Relaxed structures from a DFT study of gaseous BH(OiPr); name: hydrido(isopropoxo)boron

They can include metastable forms and fragments. An ion may have rearranged or come apart. Learned potentials proposed many of the starting structures.

The neutral form of BH(OiPr) (1 B, 3 C, 8 H and 1 O atoms, doublet), relaxed in ωB97X-D3(BJ):
13
pbc="F F F"
B 0.301 -1.213 2.083
H -0.032 -1.259 3.241
C -1.064 -0.374 -0.969
C 0.196 -0.196 -0.139
C 0.876 1.146 -0.354
O -0.174 -0.291 1.259
H -1.526 -1.353 -0.77
H -0.825 -0.314 -2.042
H -1.796 0.413 -0.728
H 0.905 -1.014 -0.352
H 1.774 1.232 0.276
H 0.19 1.968 -0.097
H 1.177 1.256 -1.407

The cation of BH(OiPr) (1 B, 3 C, 8 H and 1 O atoms, charge +1, singlet), relaxed in ωB97X-D3(BJ):
13
pbc="F F F"
B 0.924 -2.119 0.928
H 1.184 -3.122 1.482
C -0.982 -0.038 -1.126
C 0.277 0.247 -0.351
C 0.191 1.284 0.737
O 0.658 -1.087 0.355
H -1.827 -0.256 -0.456
H -0.845 -0.86 -1.843
H -1.225 0.871 -1.698
H 1.154 0.38 -0.998
H -0.643 1.078 1.424
H 0 2.253 0.249
H 1.132 1.37 1.297

The anion of BH(OiPr) (1 B, 3 C, 8 H and 1 O atoms, charge -1, singlet), relaxed in ωB97X-D3(BJ):
13
pbc="F F F"
B -0.399 -0.932 2.255
H -1.148 -0.462 3.141
C -0.824 -0.417 -1.159
C 0.176 -0.238 -0.02
C 1.121 0.937 -0.256
O -0.532 -0.028 1.188
H -1.464 -1.289 -0.952
H -0.307 -0.579 -2.122
H -1.47 0.473 -1.251
H 0.769 -1.166 0.097
H 1.834 1.008 0.581
H 0.556 1.884 -0.309
H 1.689 0.812 -1.195
